Relaxed structures from a DFT study of a free-standing 1.8 nm thick (110) film of TiN (Fm-3m); 12 atomic layers

They can include metastable forms, forms that only their symmetry keeps from distorting, and reference structures, such as a clean host or a free molecule. Many lattices were held, and may come from another functional.

A film (12 N and 12 Ti atoms), relaxed in PBEsol:
24
Lattice="2.9943 0 0 0 4.2346 0 0 0 31.5" pbc="T T F"
N 1.497 0 7.615
Ti 1.497 2.117 7.761
Ti 0 0 8.974
N 0 2.117 9.046
Ti 1.497 2.117 10.548
N 1.497 0 10.565
N 0 2.117 12.036
Ti 0 0 12.062
N 1.497 0 13.517
Ti 1.497 2.117 13.529
Ti 0 0 14.988
N 0 2.117 15.007
N 1.497 0 16.493
Ti 1.497 2.117 16.512
Ti 0 0 17.971
N 0 2.117 17.983
Ti 1.497 2.117 19.438
N 1.497 0 19.464
N 0 2.117 20.935
Ti 0 0 20.952
N 1.497 0 22.454
Ti 1.497 2.117 22.526
Ti 0 0 23.739
N 0 2.117 23.885

A film (12 N and 12 Ti atoms), relaxed in r2SCAN:
24
Lattice="2.9943 0 0 0 4.2346 0 0 0 31.5" pbc="T T F"
N 1.497 0 7.539
Ti 1.497 2.117 7.672
Ti 0 0 8.899
N 0 2.117 8.979
N 1.497 0 10.512
Ti 1.497 2.117 10.492
Ti 0 0 12.029
N 0 2.117 12
N 1.497 0 13.496
Ti 1.497 2.117 13.507
Ti 0 0 14.975
N 0 2.117 14.999
N 1.497 0 16.501
Ti 1.497 2.117 16.525
Ti 0 0 17.993
N 0 2.117 18.004
N 1.497 0 19.5
Ti 1.497 2.117 19.471
Ti 0 0 21.008
N 0 2.117 20.988
N 1.497 0 22.521
Ti 1.497 2.117 22.601
Ti 0 0 23.828
N 0 2.117 23.961
